Relaxed structures from a DFT study of an interstitial N2 molecule in amorphous In-Ga oxide (In:Ga = 1:5)

They can include metastable forms and reference structures, such as a clean host or a free molecule. Learned potentials proposed many of the starting structures, and made any amorphous part.

A periodic cell (Ga60In12N2O108), relaxed in r2SCAN:
182
Lattice="12.9607 0 0 0 12.9607 0 0 0 12.9607" pbc="T T T"
In 7.502 5.56 0.026
O 4.943 11.796 0.146
O 12.957 2.327 0.152
O 3.478 4.919 0.219
Ga 5.474 0.889 0.345
Ga 11.974 3.915 0.424
O 10.595 9.907 0.51
Ga 4.547 6.347 0.772
O 0.636 4.997 0.885
O 7.83 10.751 0.875
Ga 3.07 12.258 0.904
Ga 8.541 12.705 0.937
O 10.788 6.895 1.015
O 5.252 2.821 1.076
O 7.909 7.388 1.143
O 3.438 7.745 1.122
Ga 11.501 11.857 1.091
Ga 9.351 2.974 1.221
O 5.584 9.329 1.336
O 7.88 4.065 1.369
O 1.015 8.023 1.372
In 12.063 8.641 1.433
O 2.609 10.518 1.613
Ga 6.13 11.162 1.584
O 4.211 0.554 1.694
Ga 0.555 1.528 1.747
O 2.246 2.624 1.742
O 8.884 1.395 1.933
O 10.678 4.167 1.899
O 5.894 5.721 1.894
O 1.58 12.884 1.937
O 6.833 12.951 1.861
O 12.575 10.642 2.004
O 11.922 0.523 2.125
O 9.89 11.845 2.19
Ga 6.188 3.903 2.319
Ga 1.486 4.205 2.285
Ga 4.048 9.499 2.292
In 9.3 9.82 2.297
Ga 3.827 2.186 2.497
Ga 10.265 5.921 2.468
Ga 1.163 11.231 2.701
Ga 2.017 7.358 2.779
O 0.108 3.111 2.913
Ga 7.257 7.243 2.886
O 2.499 5.546 3.04
O 4.945 11.103 3.047
O 10.892 8.588 3.214
Ga 7.505 1.045 3.311
O 4.527 3.695 3.447
O 7.708 9.083 3.356
O 8.748 6.198 3.559
O 3.337 8.463 3.591
O 6.907 2.802 3.712
O 11.59 5.842 3.74
In 10.731 0.154 3.781
O 3.654 1.205 4.131
O 0.767 7.536 4.131
O 5.969 7.218 4.221
Ga 4.632 12.54 4.182
In 11.715 3.761 4.295
N 0.387 0.644 4.546
O 8.862 0.665 4.452
Ga 3.664 5.008 4.466
Ga 11.79 7.547 4.532
O 0.992 11.07 4.515
N 1.086 1.488 4.562
O 6.286 0.262 4.698
O 9.779 3.905 5.011
Ga 7.147 9.448 5.078
O 10.928 11.458 5.141
O 11.267 1.684 5.261
Ga 9.41 5.657 5.295
Ga 4.117 8.227 5.262
Ga 6.094 3.116 5.359
Ga 12.459 10.504 5.529
O 2.579 3.873 5.564
O 5.448 4.869 5.62
O 3.468 6.478 5.598
O 3.801 11.775 5.584
Ga 3.212 2.127 5.679
O 5.411 9.479 5.705
O 7.963 10.967 5.663
Ga 6.638 6.58 5.796
Ga 1.353 7.841 5.882
O 12.489 8.707 5.927
In 9.235 2.003 6.015
O 10.621 6.869 5.965
O 7.897 8.018 5.989
O 12.782 3.761 6.15
Ga 7.09 12.52 6.224
O 2.724 8.94 6.338
In 1.932 12.081 6.296
O 4.876 2.245 6.486
O 7.999 5.545 6.527
Ga 9.651 11.493 6.558
O 7.423 2.816 6.652
O 2.25 1.124 6.837
O 0.647 6.384 6.789
Ga 12.005 2.295 6.921
Ga 1.338 4.64 6.923
O 8.665 0.104 7.017
O 0.279 11.096 7.102
Ga 4.45 5.584 7.18
O 5.547 7.07 7.231
In 4.413 10.597 7.247
O 9.864 9.7 7.289
Ga 8.752 8.301 7.557
O 5.9 12.158 7.619
O 10.363 2.571 7.702
In 11.774 7.086 7.716
Ga 7.511 4.277 7.774
O 12.88 1.038 7.904
O 2.927 5.156 8.027
O 10.868 11.815 8.035
O 2.674 11.339 8.159
Ga 5.052 2.612 8.312
O 5.712 4.368 8.313
Ga 1.623 1.718 8.512
O 1.025 3.562 8.527
O 9.694 7.131 8.648
Ga 1.179 10.329 8.571
O 7.462 9.045 8.706
Ga 5.922 7.951 8.846
O 12.208 8.899 8.815
Ga 10.886 10.139 8.777
O 4.744 9.433 8.922
Ga 12.144 12.721 8.961
O 3.401 2.421 9.059
O 8.736 4.322 9.158
O 1.783 8.75 9.313
Ga 6.147 12.743 9.343
O 6.176 1.654 9.435
Ga 9.967 2.855 9.458
O 12.497 6.141 9.453
Ga 2.698 4.132 9.567
O 6.944 6.468 9.697
Ga 8.734 6.1 9.822
O 4.463 7.055 9.778
O 0.178 11.365 9.838
Ga 3.461 8.575 9.984
O 7.729 11.972 10
O 1.56 0.857 10.116
O 10.937 0.424 10.172
O 11.619 3.013 10.197
Ga 12.7 4.471 10.202
Ga 7.842 10.058 10.232
O 9.896 10.481 10.32
O 4.597 12.326 10.32
O 8.742 1.799 10.354
In 0.229 7.934 10.513
Ga 5.473 5.704 10.589
O 4.162 4.424 10.702
Ga 9.202 12.904 10.676
Ga 3.168 0.565 10.871
Ga 7.088 2.306 11.02
O 1.458 4.353 10.954
O 6.231 9.928 11.225
O 11.337 7.984 11.519
O 8.477 8.714 11.472
Ga 4.683 10.868 11.504
O 9.099 5.845 11.613
O 3.496 9.431 11.648
Ga 0.753 11.417 11.642
O 6.457 3.971 11.651
O 1.787 7.105 11.745
Ga 10.156 9.368 11.784
In 11.56 1.331 11.923
O 11.963 5.098 11.918
O 4.161 1.683 11.992
O 0.717 9.615 12.062
O 2.436 12.191 12.091
Ga 10.75 6.396 12.213
O 6.975 1.005 12.296
Ga 4.516 3.5 12.327
O 5.778 6.64 12.29
Ga 1.775 5.395 12.438
O 12.415 12.373 12.526
O 9.674 12.788 12.467
O 10.372 2.879 12.69
In 6.897 8.739 12.827
Ga 2.14 8.621 12.87

A periodic cell (Ga60In12N2O108), relaxed in HSE06:
182
Lattice="12.9607 0 0 0 12.9607 0 0 0 12.9607" pbc="T T T"
In 7.484 5.556 0.034
O 12.924 2.303 0.156
O 3.47 4.922 0.191
O 4.936 11.803 0.15
Ga 5.462 0.905 0.335
Ga 11.957 3.902 0.403
O 10.607 9.9 0.529
Ga 4.537 6.341 0.766
O 0.63 4.975 0.852
O 7.839 10.766 0.915
Ga 3.062 12.264 0.91
O 10.796 6.907 1.014
Ga 8.553 12.697 0.958
O 5.23 2.816 1.06
O 7.887 7.373 1.147
O 3.44 7.75 1.106
Ga 11.529 11.85 1.131
Ga 9.337 2.975 1.209
O 5.583 9.356 1.333
O 7.859 4.05 1.35
O 1.017 8.024 1.375
In 12.071 8.638 1.447
O 2.619 10.54 1.647
Ga 6.128 11.186 1.583
O 4.201 0.561 1.68
Ga 0.541 1.532 1.752
O 2.221 2.621 1.765
O 6.834 0.009 1.856
O 8.886 1.397 1.93
O 10.662 4.18 1.854
O 5.874 5.694 1.867
O 1.568 12.889 1.933
O 12.596 10.629 2.024
O 11.93 0.509 2.159
O 9.909 11.845 2.202
Ga 6.163 3.893 2.3
Ga 1.461 4.21 2.272
Ga 4.055 9.513 2.295
In 9.319 9.834 2.311
Ga 3.81 2.18 2.494
Ga 10.297 5.916 2.459
Ga 1.174 11.244 2.717
Ga 2.014 7.363 2.784
O 0.077 3.13 2.901
Ga 7.314 7.252 2.904
O 2.47 5.545 3.037
O 4.956 11.115 3.05
O 10.899 8.588 3.211
Ga 7.51 1.055 3.307
O 4.502 3.695 3.422
O 7.75 9.083 3.373
O 8.79 6.197 3.553
O 3.352 8.453 3.577
O 6.878 2.796 3.697
O 11.606 5.836 3.739
In 10.735 0.156 3.803
O 3.669 1.199 4.132
O 0.764 7.544 4.133
O 6.019 7.204 4.206
Ga 4.653 12.542 4.194
In 11.738 3.769 4.322
O 8.874 0.694 4.444
Ga 3.653 4.998 4.449
N 0.408 0.671 4.532
N 1.103 1.51 4.548
Ga 11.788 7.549 4.531
O 0.998 11.104 4.528
O 6.309 0.252 4.702
O 9.806 3.905 5.012
Ga 7.151 9.435 5.086
O 10.938 11.464 5.154
O 11.279 1.681 5.272
Ga 9.425 5.652 5.289
Ga 4.087 8.231 5.266
Ga 6.11 3.115 5.358
Ga 12.475 10.523 5.544
O 2.592 3.871 5.572
O 5.452 4.856 5.603
O 3.498 6.468 5.577
O 3.824 11.768 5.59
Ga 3.228 2.127 5.68
O 5.408 9.453 5.704
O 7.964 10.956 5.673
Ga 6.638 6.578 5.794
Ga 1.317 7.854 5.888
O 12.481 8.725 5.912
In 9.252 2.005 6.015
O 10.643 6.852 5.965
O 7.891 8.018 6.016
O 12.79 3.755 6.157
Ga 7.109 12.515 6.226
O 2.701 8.928 6.328
In 1.962 12.078 6.297
O 4.894 2.234 6.473
O 8 5.531 6.496
O 7.444 2.815 6.636
Ga 9.661 11.482 6.567
O 2.246 1.12 6.819
O 0.634 6.388 6.789
Ga 12.01 2.293 6.932
Ga 1.343 4.648 6.923
O 8.688 0.097 6.998
O 0.316 11.098 7.107
Ga 4.455 5.564 7.153
O 5.554 7.045 7.236
In 4.449 10.605 7.245
O 9.845 9.704 7.311
Ga 8.738 8.306 7.582
O 5.924 12.152 7.625
O 10.366 2.569 7.701
In 11.759 7.069 7.728
Ga 7.515 4.278 7.754
O 12.88 1.045 7.925
O 2.929 5.177 8.015
O 10.897 11.794 8.035
O 2.71 11.34 8.145
Ga 5.059 2.607 8.297
O 5.72 4.352 8.277
Ga 1.638 1.723 8.501
O 1.037 3.562 8.51
O 9.672 7.11 8.644
Ga 1.21 10.367 8.585
O 7.458 9.028 8.744
Ga 5.914 7.937 8.844
O 12.183 8.871 8.816
Ga 10.885 10.128 8.788
O 4.746 9.424 8.901
O 3.403 2.45 9.017
Ga 12.136 12.728 8.975
O 8.732 4.324 9.143
O 1.774 8.779 9.325
O 6.164 1.643 9.428
Ga 6.144 12.735 9.354
Ga 9.96 2.863 9.452
Ga 2.697 4.143 9.545
O 12.493 6.141 9.453
O 6.926 6.452 9.699
Ga 8.714 6.088 9.827
O 4.457 7.075 9.794
O 0.189 11.379 9.847
Ga 3.459 8.595 9.972
O 7.727 11.968 10.009
O 1.597 0.851 10.091
O 10.92 0.419 10.185
O 11.605 3.024 10.187
Ga 12.686 4.476 10.207
O 8.724 1.815 10.34
Ga 7.845 10.054 10.257
O 9.895 10.456 10.324
O 4.6 12.311 10.332
In 0.219 7.938 10.503
Ga 5.454 5.724 10.605
O 4.157 4.432 10.686
Ga 9.171 12.934 10.684
Ga 3.171 0.544 10.884
O 1.451 4.364 10.929
Ga 7.067 2.311 11.009
O 6.235 9.924 11.248
O 11.334 7.984 11.518
O 8.477 8.74 11.519
Ga 4.691 10.86 11.522
O 6.438 3.966 11.649
O 9.079 5.861 11.621
O 3.487 9.44 11.638
O 1.758 7.102 11.739
Ga 0.744 11.409 11.658
Ga 10.165 9.371 11.802
In 11.524 1.3 11.947
O 11.93 5.091 11.913
O 4.149 1.687 11.98
O 0.72 9.611 12.065
O 2.418 12.195 12.105
Ga 10.737 6.403 12.216
O 6.947 1.01 12.272
Ga 4.511 3.502 12.308
O 5.776 6.639 12.294
Ga 1.771 5.389 12.418
O 12.393 12.354 12.54
O 9.646 12.804 12.464
O 10.358 2.856 12.683
Ga 2.135 8.601 12.858
In 6.896 8.74 12.85
